Relaxed crystal structures

NiFe10O16 (C2221), relaxed in r2SCAN+U:
{"group": "C222_1", "cell": {"a": 11.744, "b": 11.905, "c": 8.371}, "sites": [["Ni", "4a", 0.6251, 0, 0], ["Fe", "4a", 0.1106, 0, 0], ["Fe", "4b", 0, 0.3778, 0.25], ["Fe", "8c", 0.7606, 0.1233, 0.7577], ["Fe", "8c", 0.3824, 0.2509, 0.4893], ["Fe", "8c", 0.8727, 0.8716, 0.8666], ["Fe", "8c", 0.6307, 0.1225, 0.3759], ["O", "8c", 0.8617, 1.0031, 0.2631], ["O", "8c", 0.0068, 0.1271, 0.0161], ["O", "8c", 0.7445, 0.1275, 0.9934], ["O", "8c", 0.5025, 0.1262, 0.9941], ["O", "8c", 0.3758, 0.9916, 0.2529], ["O", "8c", 0.3632, 0.2458, 0.2579], ["O", "8c", 0.875, 0.2621, 0.2615], ["O", "8c", 0.2396, 0.1262, 0.9874]]}

Fe11O16 (C2221), relaxed in r2SCAN+U:
{"group": "C222_1", "cell": {"a": 11.777, "b": 11.928, "c": 8.406}, "sites": [["Fe", "4a", 0.6258, 0, 0], ["Fe", "4a", 0.1114, 0, 0], ["Fe", "4b", 0, 0.3767, 0.25], ["Fe", "8c", 0.7603, 0.1242, 0.7562], ["Fe", "8c", 0.3826, 0.2519, 0.4897], ["Fe", "8c", 0.8732, 0.8718, 0.8661], ["Fe", "8c", 0.6312, 0.1233, 0.3768], ["O", "8c", 0.8605, 0.003, 0.2634], ["O", "8c", 0.0072, 0.1264, 0.0172], ["O", "8c", 0.7468, 0.1283, 0.9919], ["O", "8c", 0.5016, 0.128, 0.9937], ["O", "8c", 0.3764, 0.9909, 0.2465], ["O", "8c", 0.3627, 0.2451, 0.2597], ["O", "8c", 0.8749, 0.2617, 0.2621], ["O", "8c", 0.239, 0.1266, 0.9877]]}

AgFe5O8 (P4332), relaxed in r2SCAN+U:
{"group": "P4_332", "cell": {"a": 8.53}, "sites": [["Ag", "4b", 0.625, 0.625, 0.625], ["Fe", "12d", 0.125, 0.3732, 0.8768], ["Fe", "8c", 0.9937, 0.9937, 0.9937], ["O", "8c", 0.387, 0.387, 0.387], ["O", "24e", 0.1058, 0.1554, 0.3838]]}

NaFe21O32 (C2), relaxed in r2SCAN+U:
{"group": "C2", "cell": {"a": 11.965, "b": 11.775, "c": 8.393, "beta": 90}, "sites": [["Na", "2b", 0, 0.3726, 0.5], ["Fe", "2a", 0, 0.6257, 0], ["Fe", "2a", 0, 0.1122, 0], ["Fe", "2b", 0, 0.8886, 0.5], ["Fe", "4c", 0.376, -0.0016, 0.7466], ["Fe", "4c", 0.1263, 0.7618, 0.2456], ["Fe", "4c", 0.8766, 0.2397, 0.7422], ["Fe", "4c", 0.2505, 0.382, 0.5092], ["Fe", "4c", 0.746, 0.6167, 0.0092], ["Fe", "4c", 0.8736, 0.8728, 0.1339], ["Fe", "4c", 0.1299, 0.1264, 0.6326], ["Fe", "4c", 0.1249, 0.6313, 0.6243], ["Fe", "4c", 0.8793, 0.3692, 0.1223], ["O", "4c", 0.0016, 0.8604, 0.7381], ["O", "4c", 0.9958, 0.1401, 0.2373], ["O", "4c", 0.1257, 0.0061, 0.9841], ["O", "4c", 0.8743, 0.9909, 0.4811], ["O", "4c", 0.1228, 0.7435, 0.007], ["O", "4c", 0.8597, 0.2485, 0.5113], ["O", "4c", 0.1245, 0.5066, 0.0034], ["O", "4c", 0.864, 0.5041, 0.5098], ["O", "4c", 0.986, 0.3761, 0.7658], ["O", "4c", 0.0067, 0.623, 0.2419], ["O", "4c", 0.2438, 0.3631, 0.7424], ["O", "4c", 0.7554, 0.6375, 0.2373], ["O", "4c", 0.2602, 0.8755, 0.7418], ["O", "4c", 0.7376, 0.1256, 0.2354], ["O", "4c", 0.1277, 0.2384, 0.011], ["O", "4c", 0.8761, 0.7603, 0.5132]]}

K2Fe8O13 (R-3m), relaxed in r2SCAN+U:
{"group": "R-3m", "cell": {"a": 5.966, "c": 56.673}, "sites": [["K", "6c", 0, 0, 0.1116], ["K", "6c", 0, 0, 0.2297], ["Fe", "3a", 0, 0, 0], ["Fe", "6c", 0, 0, 0.3441], ["Fe", "18h", 0.8317, 0.1683, 0.0442], ["Fe", "6c", 0, 0, 0.4063], ["Fe", "6c", 0, 0, 0.4709], ["Fe", "9d", 0.5, 0, 0.5], ["O", "18h", 0.1579, 0.8421, 0.0212], ["O", "18h", 0.5053, 0.4947, 0.0615], ["O", "6c", 0, 0, 0.3106], ["O", "6c", 0, 0, 0.0604], ["O", "6c", 0, 0, 0.4376], ["O", "18h", 0.1608, 0.8392, 0.1466], ["O", "6c", 0, 0, 0.1847]]}

KFe5O8 (P4332), relaxed in r2SCAN+U:
{"group": "P4_332", "cell": {"a": 8.588}, "sites": [["K", "4b", 0.625, 0.625, 0.625], ["Fe", "12d", 0.125, 0.3795, 0.8705], ["Fe", "8c", 0.9957, 0.9957, 0.9957], ["O", "8c", 0.3849, 0.3849, 0.3849], ["O", "24e", 0.0967, 0.1657, 0.3825]]}

NaFe5O8 (P-3c1), relaxed in r2SCAN+U:
{"group": "P-3c1", "cell": {"a": 5.095, "c": 27.421}, "sites": [["Na", "4d", "1/3", "2/3", 0.0196], ["Fe", "4c", 0, 0, 0.0672], ["Fe", "4c", 0, 0, 0.1976], ["Fe", "4d", "1/3", "2/3", 0.1318], ["Fe", "4d", "1/3", "2/3", 0.8833], ["Fe", "4d", "1/3", "2/3", 0.7802], ["O", "2b", 0, 0, 0], ["O", "6f", 0.3058, 0, 0.25], ["O", "12g", 0.3573, 0.334, 0.1665], ["O", "12g", 0.6362, 0.6499, 0.0826]]}

NaFe5O8 (Cm), relaxed in r2SCAN+U:
{"group": "Cm", "cell": {"a": 12.595, "b": 3.053, "c": 9.519, "beta": 122.11}, "sites": [["Na", "2a", 0.276, 0, 0.515], ["Fe", "2a", 0.9899, 0, 0.8229], ["Fe", "2a", 0.0271, 0, 0.2141], ["Fe", "2a", 0.2657, 0, 0.8734], ["Fe", "2a", 0.7519, 0, 0.1658], ["Fe", "2a", 0.5126, 0, 0.519], ["O", "2a", 0.6756, 0, 0.7301], ["O", "2a", 0.3413, 0, 0.3106], ["O", "2a", 0.16, 0, 0.9877], ["O", "2a", 0.8571, 0, 0.0511], ["O", "2a", 0.4025, 0, 0.8285], ["O", "2a", 0.6164, 0, 0.2128], ["O", "2a", 0.9491, 0, 0.6052], ["O", "2a", 0.065, 0, 0.43]]}
